Relaxed surfaces of CsHf12B27 (P-3m1)

Miller indices refer to the conventional cell with roughly a = 5.4 Å, c = 39.1 Å. A slab's termination, or an adsorbate's site, needn't be the most stable one. Unless it was free, the lattice is the bulk crystal's, which may come from another functional.

A (0001) slab (54 B, 2 Cs and 24 Hf atoms), relaxed in r2SCAN:
80
Lattice="5.4287 0 0 -2.7144 4.7014 0 0 0 49.5435" pbc="T T F"
Cs 0 3.134 8.229
B -0.899 1.577 10.924
B 0.899 1.577 10.924
B -1.799 3.134 10.924
B 1.799 3.134 10.924
B -0.899 4.692 10.924
B 0.899 4.692 10.924
Hf 0 0 12.563
Hf 2.714 1.567 12.563
Hf 0 3.134 12.601
B 1.809 0.001 14.333
B 3.62 0.001 14.333
B 0.905 1.566 14.333
B 4.523 1.566 14.333
B 1.811 3.134 14.333
B 3.618 3.134 14.333
Hf 0 0 16.079
Hf 2.714 1.567 16.079
Hf 0 3.134 16.078
B 1.81 0 17.815
B 3.619 0 17.815
B -0.905 1.567 17.815
B 0.905 1.567 17.815
B -1.81 3.134 17.815
B 1.81 3.134 17.815
Hf 0 0 19.552
Hf 2.714 1.567 19.552
Hf 0 3.134 19.552
B 1.81 0 21.292
B 3.619 0 21.292
B -0.905 1.567 21.292
B 0.905 1.567 21.292
B -1.81 3.134 21.292
B 1.81 3.134 21.292
Hf 0 0 23.033
Hf 2.714 1.567 23.033
Hf 0 3.134 23.033
B 1.81 0 24.772
B 3.619 0 24.772
B -0.905 1.567 24.772
B 0.905 1.567 24.772
B -1.81 3.134 24.772
B 1.81 3.134 24.772
Hf 0 0 26.51
Hf 2.714 1.567 26.51
Hf 0 3.134 26.51
B 1.81 0 28.251
B 3.619 0 28.251
B -0.905 1.567 28.251
B 0.905 1.567 28.251
B -1.81 3.134 28.251
B 1.81 3.134 28.251
Hf 0 0 29.992
Hf 2.714 1.567 29.992
Hf 0 3.134 29.991
B 1.81 0 31.729
B 3.619 0 31.729
B -0.905 1.567 31.729
B 0.905 1.567 31.729
B -1.81 3.134 31.729
B 1.81 3.134 31.729
Hf 0 0 33.464
Hf 2.714 1.567 33.466
Hf 0 3.134 33.464
B -0.904 1.567 35.21
B 0.904 1.567 35.21
B -1.809 3.135 35.21
B 1.809 3.135 35.21
B -0.905 4.7 35.21
B 0.905 4.7 35.21
Hf 2.714 1.567 36.943
Hf 0 0 36.98
Hf 0 3.134 36.981
B 1.815 0.01 38.62
B 3.614 0.01 38.62
B 0.916 1.567 38.62
B 4.513 1.567 38.62
B 1.815 3.125 38.62
B 3.614 3.125 38.62
Cs 2.714 1.567 41.315

A (0001) slab with Cs2 beyond the crystal's formula (54 B, 4 Cs and 24 Hf atoms), relaxed in r2SCAN:
82
Lattice="5.4287 0 0 -2.7144 4.7014 0 0 0 62.2497" pbc="T T F"
Cs 2.714 1.567 9.56
Cs 0 3.134 14.528
B -0.898 1.579 17.279
B 0.898 1.579 17.279
B -1.796 3.134 17.279
B 1.796 3.134 17.279
B -0.898 4.69 17.279
B 0.898 4.69 17.279
Hf 0 0 18.914
Hf 2.714 1.567 18.914
Hf 0 3.134 18.958
B 1.809 0.001 20.688
B 3.62 0.001 20.688
B 0.905 1.566 20.688
B 4.523 1.566 20.688
B 1.811 3.134 20.688
B 3.618 3.134 20.688
Hf 0 0 22.435
Hf 2.714 1.567 22.435
Hf 0 3.134 22.433
B 1.81 0 24.169
B 3.619 0 24.169
B -0.905 1.567 24.169
B 0.905 1.567 24.169
B -1.81 3.134 24.169
B 1.81 3.134 24.169
Hf 0 0 25.905
Hf 2.714 1.567 25.905
Hf 0 3.134 25.904
B 1.81 0 27.645
B 3.619 0 27.645
B -0.905 1.567 27.645
B 0.905 1.567 27.645
B -1.81 3.134 27.645
B 1.81 3.134 27.645
Hf 0 0 29.387
Hf 2.714 1.567 29.387
Hf 0 3.134 29.387
B 1.81 0 31.125
B 3.619 0 31.125
B -0.905 1.567 31.125
B 0.905 1.567 31.125
B -1.81 3.134 31.125
B 1.81 3.134 31.125
Hf 0 0 32.863
Hf 2.714 1.567 32.862
Hf 0 3.134 32.862
B 1.81 0 34.604
B 3.619 0 34.604
B -0.905 1.567 34.604
B 0.905 1.567 34.604
B -1.81 3.134 34.604
B 1.81 3.134 34.604
Hf 0 0 36.345
Hf 2.714 1.567 36.345
Hf 0 3.134 36.345
B 1.81 0 38.081
B 3.619 0 38.081
B -0.905 1.567 38.081
B 0.905 1.567 38.081
B -1.81 3.134 38.081
B 1.81 3.134 38.081
Hf 0 0 39.815
Hf 2.714 1.567 39.817
Hf 0 3.134 39.815
B -0.903 1.567 41.562
B 0.903 1.567 41.562
B -1.809 3.135 41.562
B 1.809 3.135 41.562
B -0.905 4.7 41.562
B 0.905 4.7 41.562
Hf 0 0 43.336
Hf 2.714 1.567 43.291
Hf 0 3.134 43.336
B 1.816 0.012 44.97
B 3.612 0.012 44.97
B 0.918 1.567 44.97
B 4.51 1.567 44.97
B 1.816 3.123 44.97
B 3.612 3.123 44.97
Cs 2.714 1.567 47.722
Cs 0 3.134 52.69

A (0001) slab with Cs2 beyond the crystal's formula (108 B, 6 Cs and 48 Hf atoms), relaxed in r2SCAN:
162
Lattice="5.4287 0 0 0 9.4028 0 0 0 62.2497" pbc="T T F"
Cs 0 6.052 9.628
Cs 0 3.148 14.531
Cs 2.714 7.819 14.527
B 0.898 1.579 17.278
B 4.531 1.579 17.278
B 1.796 3.135 17.279
B 3.633 3.135 17.279
B 0.898 4.69 17.28
B 4.53 4.69 17.28
B 1.816 6.28 17.28
B 3.613 6.28 17.28
B 0.918 7.836 17.279
B 4.51 7.836 17.279
B 1.816 9.391 17.278
B 3.613 9.391 17.278
Hf 0 0 18.914
Hf 2.714 1.567 18.913
Hf 2.714 4.701 18.915
Hf 0 6.269 18.914
Hf 0 3.134 18.958
Hf 2.714 7.836 18.958
B 1.809 0.001 20.686
B 3.62 0.001 20.686
B 0.906 1.566 20.686
B 4.523 1.566 20.686
B 1.811 3.134 20.686
B 3.618 3.134 20.686
B 0.906 4.703 20.686
B 4.523 4.703 20.686
B 1.809 6.268 20.686
B 3.62 6.268 20.686
B 0.904 7.836 20.686
B 4.525 7.836 20.686
Hf 0 0 22.433
Hf 2.714 1.567 22.433
Hf 0 3.134 22.432
Hf 2.714 4.701 22.434
Hf 0 6.269 22.434
Hf 2.714 7.836 22.432
B 1.809 0 24.168
B 3.62 0 24.168
B 0.905 1.567 24.168
B 4.524 1.567 24.168
B 1.809 3.134 24.168
B 3.62 3.134 24.168
B 0.905 4.701 24.168
B 4.524 4.701 24.168
B 1.809 6.269 24.168
B 3.62 6.269 24.168
B 0.905 7.836 24.168
B 4.523 7.836 24.168
Hf 0 0 25.905
Hf 2.714 1.567 25.905
Hf 0 3.134 25.905
Hf 2.714 4.701 25.905
Hf 0 6.269 25.905
Hf 2.714 7.836 25.905
B 1.809 0 27.645
B 3.619 0 27.645
B 0.905 1.567 27.645
B 4.524 1.567 27.645
B 1.809 3.134 27.645
B 3.619 3.134 27.645
B 0.905 4.701 27.645
B 4.524 4.701 27.645
B 1.809 6.269 27.645
B 3.619 6.269 27.645
B 0.905 7.836 27.645
B 4.524 7.836 27.645
Hf 0 0 29.386
Hf 2.714 1.567 29.386
Hf 0 3.134 29.386
Hf 2.714 4.701 29.386
Hf 0 6.269 29.386
Hf 2.714 7.836 29.386
B 1.809 0 31.125
B 3.619 0 31.125
B 0.905 1.567 31.125
B 4.524 1.567 31.125
B 1.809 3.134 31.125
B 3.619 3.134 31.125
B 0.905 4.701 31.125
B 4.524 4.701 31.125
B 1.809 6.269 31.125
B 3.619 6.269 31.125
B 0.905 7.836 31.125
B 4.524 7.836 31.125
Hf 0 0 32.864
Hf 2.714 1.567 32.863
Hf 0 3.134 32.863
Hf 2.714 4.701 32.863
Hf 0 6.269 32.863
Hf 2.714 7.836 32.863
B 1.809 0 34.605
B 3.619 0 34.605
B 0.905 1.567 34.605
B 4.524 1.567 34.605
B 1.809 3.134 34.605
B 3.619 3.134 34.605
B 0.905 4.701 34.605
B 4.524 4.701 34.605
B 1.809 6.269 34.605
B 3.619 6.269 34.605
B 0.905 7.836 34.605
B 4.524 7.836 34.605
Hf 0 0 36.345
Hf 2.714 1.567 36.345
Hf 0 3.134 36.344
Hf 2.714 4.701 36.345
Hf 0 6.269 36.345
Hf 2.714 7.836 36.344
B 1.809 0 38.082
B 3.62 0 38.082
B 0.905 1.567 38.082
B 4.523 1.567 38.082
B 1.809 3.134 38.082
B 3.62 3.134 38.082
B 0.905 4.701 38.082
B 4.524 4.701 38.082
B 1.809 6.269 38.082
B 3.62 6.269 38.082
B 0.905 7.836 38.082
B 4.524 7.836 38.082
Hf 0 0 39.816
Hf 2.714 1.567 39.818
Hf 0 3.134 39.816
Hf 2.714 4.701 39.816
Hf 0 6.268 39.818
Hf 2.714 7.836 39.816
B 0.904 1.567 41.564
B 4.525 1.567 41.564
B 1.809 3.135 41.564
B 3.62 3.135 41.564
B 0.906 4.7 41.564
B 4.523 4.7 41.564
B 1.811 6.269 41.564
B 3.618 6.269 41.564
B 0.906 7.837 41.564
B 4.523 7.837 41.564
B 1.809 9.402 41.564
B 3.62 9.402 41.564
Hf 0 0 43.336
Hf 2.714 1.567 43.292
Hf 0 3.134 43.335
Hf 2.714 4.702 43.335
Hf 0 6.268 43.291
Hf 2.714 7.836 43.336
B 1.816 0.012 44.972
B 3.613 0.012 44.972
B 0.918 1.567 44.97
B 4.51 1.567 44.97
B 1.816 3.123 44.969
B 3.613 3.123 44.969
B 0.898 4.713 44.97
B 4.53 4.713 44.97
B 1.796 6.268 44.971
B 3.633 6.268 44.971
B 0.898 7.824 44.972
B 4.531 7.824 44.972
Cs 2.714 1.584 47.723
Cs 0 6.255 47.719
Cs 0 3.351 52.622
